Relaxed structures from a DFT study of the fcc Rh(111) / B20 CoSi(001) junction

They can include metastable forms and reference structures, such as a clean host or a free molecule. Learned potentials proposed many of the starting structures, and made any amorphous part.

One of the parted halves (75 Rh atoms), relaxed in r2SCAN with the first 30 atoms held:
75
Lattice="9.7447 0 0 0.1863 9.7411 0 0 0 34" pbc="T T F"
Rh 8.202 0.398 6.5
Rh 1.068 1.047 6.5
Rh 3.679 1.697 6.5
Rh 6.29 2.346 6.5
Rh 8.901 2.996 6.5
Rh 1.767 3.645 6.5
Rh 4.378 4.295 6.5
Rh 6.989 4.944 6.5
Rh 9.6 5.593 6.5
Rh 2.467 6.243 6.5
Rh 5.078 6.892 6.5
Rh 7.689 7.542 6.5
Rh 0.555 8.191 6.5
Rh 3.166 8.84 6.5
Rh 5.777 9.49 6.5
Rh 4.09 0.189 8.687
Rh 6.701 0.838 8.687
Rh 9.312 1.487 8.687
Rh 2.178 2.137 8.687
Rh 4.789 2.786 8.687
Rh 7.4 3.436 8.687
Rh 0.267 4.085 8.687
Rh 2.878 4.734 8.687
Rh 5.489 5.384 8.687
Rh 8.1 6.033 8.687
Rh 0.966 6.683 8.687
Rh 3.577 7.332 8.687
Rh 6.188 7.981 8.687
Rh 8.799 8.631 8.687
Rh 1.665 9.28 8.687
Rh 2.588 0.628 10.863
Rh 5.2 1.278 10.863
Rh 7.811 1.927 10.864
Rh 0.676 2.577 10.863
Rh 3.287 3.226 10.862
Rh 5.899 3.876 10.863
Rh 8.509 4.526 10.863
Rh 1.376 5.174 10.863
Rh 3.987 5.825 10.863
Rh 6.598 6.473 10.863
Rh 9.209 7.123 10.863
Rh 2.076 7.772 10.864
Rh 4.686 8.423 10.863
Rh 7.297 9.072 10.864
Rh 9.908 9.72 10.863
Rh 8.221 0.419 13.046
Rh 1.088 1.069 13.045
Rh 3.699 1.718 13.046
Rh 6.31 2.368 13.045
Rh 8.921 3.017 13.046
Rh 1.787 3.665 13.044
Rh 4.398 4.315 13.045
Rh 7.01 4.965 13.045
Rh 9.62 5.615 13.046
Rh 2.487 6.264 13.046
Rh 5.097 6.913 13.046
Rh 7.709 7.562 13.046
Rh 0.575 8.212 13.045
Rh 3.186 8.863 13.046
Rh 5.797 9.512 13.045
Rh 4.112 0.211 15.187
Rh 6.721 0.861 15.187
Rh 9.333 1.509 15.189
Rh 2.198 2.16 15.186
Rh 4.81 2.808 15.188
Rh 7.421 3.459 15.189
Rh 0.288 4.107 15.189
Rh 2.899 4.756 15.188
Rh 5.51 5.406 15.188
Rh 8.121 6.055 15.188
Rh 0.988 6.706 15.188
Rh 3.598 7.354 15.188
Rh 6.208 8.004 15.188
Rh 8.821 8.653 15.188
Rh 1.686 9.304 15.188

One of the parted halves (75 Rh atoms, net moment 14.5 μB), relaxed in r2SCAN with the first 30 atoms held:
75
Lattice="9.7447 0 0 0.1863 9.7411 0 0 0 34" pbc="T T F"
Rh 8.202 0.398 6.5
Rh 1.068 1.047 6.5
Rh 3.679 1.697 6.5
Rh 6.29 2.346 6.5
Rh 8.901 2.996 6.5
Rh 1.767 3.645 6.5
Rh 4.378 4.295 6.5
Rh 6.989 4.944 6.5
Rh 9.6 5.593 6.5
Rh 2.467 6.243 6.5
Rh 5.078 6.892 6.5
Rh 7.689 7.542 6.5
Rh 0.555 8.191 6.5
Rh 3.166 8.84 6.5
Rh 5.777 9.49 6.5
Rh 4.09 0.189 8.687
Rh 6.701 0.838 8.687
Rh 9.312 1.487 8.687
Rh 2.178 2.137 8.687
Rh 4.789 2.786 8.687
Rh 7.4 3.436 8.687
Rh 0.267 4.085 8.687
Rh 2.878 4.734 8.687
Rh 5.489 5.384 8.687
Rh 8.1 6.033 8.687
Rh 0.966 6.683 8.687
Rh 3.577 7.332 8.687
Rh 6.188 7.981 8.687
Rh 8.799 8.631 8.687
Rh 1.665 9.28 8.687
Rh 2.589 0.627 10.864
Rh 5.2 1.277 10.864
Rh 7.811 1.926 10.864
Rh 0.677 2.576 10.864
Rh 3.288 3.225 10.864
Rh 5.9 3.874 10.864
Rh 8.51 4.524 10.864
Rh 1.377 5.173 10.864
Rh 3.988 5.823 10.864
Rh 6.599 6.472 10.864
Rh 9.21 7.121 10.864
Rh 2.076 7.771 10.864
Rh 4.687 8.42 10.864
Rh 7.298 9.07 10.864
Rh 9.909 9.719 10.864
Rh 8.222 0.417 13.045
Rh 1.088 1.067 13.045
Rh 3.699 1.716 13.045
Rh 6.311 2.365 13.045
Rh 8.922 3.015 13.045
Rh 1.788 3.664 13.045
Rh 4.399 4.314 13.045
Rh 7.01 4.963 13.045
Rh 9.621 5.612 13.045
Rh 2.487 6.262 13.045
Rh 5.098 6.911 13.045
Rh 7.709 7.56 13.045
Rh 0.576 8.21 13.045
Rh 3.187 8.86 13.045
Rh 5.798 9.509 13.045
Rh 4.113 0.209 15.19
Rh 6.723 0.859 15.19
Rh 9.335 1.507 15.191
Rh 2.201 2.157 15.19
Rh 4.812 2.806 15.19
Rh 7.423 3.456 15.191
Rh 0.289 4.105 15.191
Rh 2.9 4.755 15.19
Rh 5.512 5.404 15.19
Rh 8.122 6.053 15.19
Rh 0.989 6.703 15.19
Rh 3.6 7.352 15.191
Rh 6.21 8.002 15.19
Rh 8.822 8.651 15.19
Rh 1.688 9.301 15.19

One of the parted halves (50 Co and 50 Si atoms), relaxed in r2SCAN with the first 40 atoms held:
100
Lattice="9.7447 0 0 0.1863 9.7411 0 0 0 34" pbc="T T F"
Co 7.957 0.775 23.788
Si 5.667 0.957 23.834
Co 4.096 2.723 23.788
Si 1.806 2.906 23.834
Co 0.235 4.672 23.788
Si 7.69 4.854 23.834
Co 6.12 6.62 23.788
Si 3.83 6.802 23.834
Co 2.259 8.568 23.788
Si 9.714 8.75 23.834
Si 3.103 0.715 24.655
Co 0.736 0.936 24.706
Si 8.987 2.663 24.655
Co 6.62 2.884 24.706
Si 5.126 4.612 24.655
Co 2.759 4.832 24.706
Si 1.265 6.56 24.655
Co 8.644 6.78 24.706
Si 7.149 8.508 24.655
Co 4.783 8.729 24.706
Si 8.702 0.351 26.035
Co 6.412 0.534 25.989
Si 4.842 2.3 26.035
Co 2.552 2.482 25.989
Si 0.981 4.248 26.035
Co 8.436 4.43 25.989
Si 6.865 6.196 26.035
Co 4.575 6.378 25.989
Si 3.005 8.144 26.035
Co 0.715 8.326 25.989
Co 3.888 0.373 26.907
Si 1.522 0.594 26.856
Co 9.773 2.321 26.907
Si 7.406 2.542 26.856
Co 5.912 4.269 26.907
Si 3.545 4.49 26.856
Co 2.051 6.218 26.907
Si 9.429 6.438 26.856
Co 7.935 8.166 26.907
Si 5.569 8.387 26.856
Si 8.758 0.287 17.28
Co 6.448 0.537 17.326
Si 4.898 2.235 17.28
Co 2.588 2.485 17.325
Si 1.038 4.184 17.281
Co 8.472 4.434 17.325
Si 6.921 6.132 17.281
Co 4.611 6.382 17.326
Si 3.06 8.08 17.28
Co 0.751 8.33 17.326
Si 1.533 0.561 17.881
Si 7.417 2.51 17.881
Si 3.556 4.458 17.882
Si 9.44 6.407 17.882
Si 5.58 8.354 17.882
Co 3.882 0.328 18.126
Co 9.766 2.276 18.125
Co 5.905 4.224 18.126
Co 2.045 6.173 18.126
Co 7.929 8.121 18.126
Co 7.97 0.778 19.413
Si 5.669 0.95 19.424
Co 4.109 2.726 19.413
Si 1.808 2.899 19.424
Co 0.248 4.674 19.413
Si 7.692 4.847 19.424
Co 6.132 6.622 19.413
Si 3.831 6.796 19.424
Co 2.271 8.571 19.413
Si 9.716 8.744 19.424
Si 3.094 0.719 20.236
Si 8.978 2.667 20.235
Si 5.117 4.615 20.235
Si 1.256 6.564 20.235
Si 7.141 8.512 20.235
Co 0.726 0.924 20.301
Co 6.609 2.872 20.302
Co 2.749 4.82 20.301
Co 8.633 6.769 20.302
Co 4.772 8.717 20.302
Si 8.7 0.35 21.633
Co 6.409 0.535 21.593
Si 4.839 2.298 21.633
Co 2.548 2.483 21.592
Si 0.978 4.246 21.633
Co 8.432 4.432 21.593
Si 6.862 6.195 21.633
Co 4.572 6.38 21.593
Si 3.002 8.143 21.633
Co 0.711 8.328 21.592
Si 1.517 0.596 22.448
Si 7.402 2.544 22.448
Si 3.541 4.492 22.448
Si 9.425 6.44 22.448
Si 5.565 8.389 22.448
Co 3.883 0.375 22.499
Co 9.767 2.323 22.499
Co 5.906 4.271 22.499
Co 2.045 6.219 22.499
Co 7.93 8.168 22.499

One of the parted halves (50 Co and 50 Si atoms, net moment 3.4 μB), relaxed in r2SCAN with the first 40 atoms held:
100
Lattice="9.7447 0 0 0.1863 9.7411 0 0 0 34" pbc="T T F"
Co 7.957 0.775 23.788
Si 5.667 0.957 23.834
Co 4.096 2.723 23.788
Si 1.806 2.906 23.834
Co 0.235 4.672 23.788
Si 7.69 4.854 23.834
Co 6.12 6.62 23.788
Si 3.83 6.802 23.834
Co 2.259 8.568 23.788
Si 9.714 8.75 23.834
Si 3.103 0.715 24.655
Co 0.736 0.936 24.706
Si 8.987 2.663 24.655
Co 6.62 2.884 24.706
Si 5.126 4.612 24.655
Co 2.759 4.832 24.706
Si 1.265 6.56 24.655
Co 8.644 6.78 24.706
Si 7.149 8.508 24.655
Co 4.783 8.729 24.706
Si 8.702 0.351 26.035
Co 6.412 0.534 25.989
Si 4.842 2.3 26.035
Co 2.552 2.482 25.989
Si 0.981 4.248 26.035
Co 8.436 4.43 25.989
Si 6.865 6.196 26.035
Co 4.575 6.378 25.989
Si 3.005 8.144 26.035
Co 0.715 8.326 25.989
Co 3.888 0.373 26.907
Si 1.522 0.594 26.856
Co 9.773 2.321 26.907
Si 7.406 2.542 26.856
Co 5.912 4.269 26.907
Si 3.545 4.49 26.856
Co 2.051 6.218 26.907
Si 9.429 6.438 26.856
Co 7.935 8.166 26.907
Si 5.569 8.387 26.856
Si 8.756 0.294 17.224
Si 4.886 2.242 17.224
Si 1.019 4.187 17.222
Co 8.472 4.416 17.247
Si 6.902 6.138 17.211
Si 3.051 8.087 17.223
Co 0.756 8.305 17.246
Co 6.455 0.514 17.262
Co 2.592 2.467 17.261
Co 4.61 6.364 17.258
Si 1.534 0.534 17.818
Si 7.421 2.483 17.823
Si 3.557 4.435 17.833
Si 9.437 6.382 17.813
Si 5.583 8.328 17.818
Co 3.906 0.33 18.112
Co 0.045 2.277 18.123
Co 5.928 4.222 18.109
Co 2.062 6.175 18.12
Co 7.953 8.121 18.127
Co 7.971 0.785 19.389
Si 5.67 0.953 19.404
Co 4.108 2.731 19.389
Si 1.807 2.908 19.407
Co 0.244 4.704 19.402
Si 7.693 4.854 19.393
Co 6.136 6.633 19.39
Si 3.836 6.806 19.404
Co 2.261 8.581 19.397
Si 9.72 8.748 19.397
Si 3.101 0.721 20.216
Si 8.979 2.672 20.212
Si 5.123 4.622 20.212
Si 1.269 6.567 20.226
Si 7.14 8.519 20.22
Co 0.715 0.919 20.299
Co 6.603 2.872 20.284
Co 2.752 4.82 20.28
Co 8.618 6.764 20.307
Co 4.771 8.715 20.297
Si 8.698 0.351 21.626
Co 6.414 0.538 21.58
Si 4.843 2.299 21.624
Co 2.554 2.481 21.576
Si 0.992 4.252 21.62
Co 8.448 4.432 21.566
Si 6.86 6.194 21.631
Co 4.58 6.375 21.579
Si 3.011 8.144 21.628
Co 0.719 8.328 21.569
Si 1.53 0.596 22.438
Si 7.409 2.543 22.432
Si 3.549 4.49 22.432
Si 9.438 6.442 22.441
Si 5.575 8.388 22.44
Co 3.894 0.381 22.492
Co 9.777 2.333 22.493
Co 5.917 4.271 22.493
Co 2.056 6.222 22.497
Co 7.944 8.171 22.488
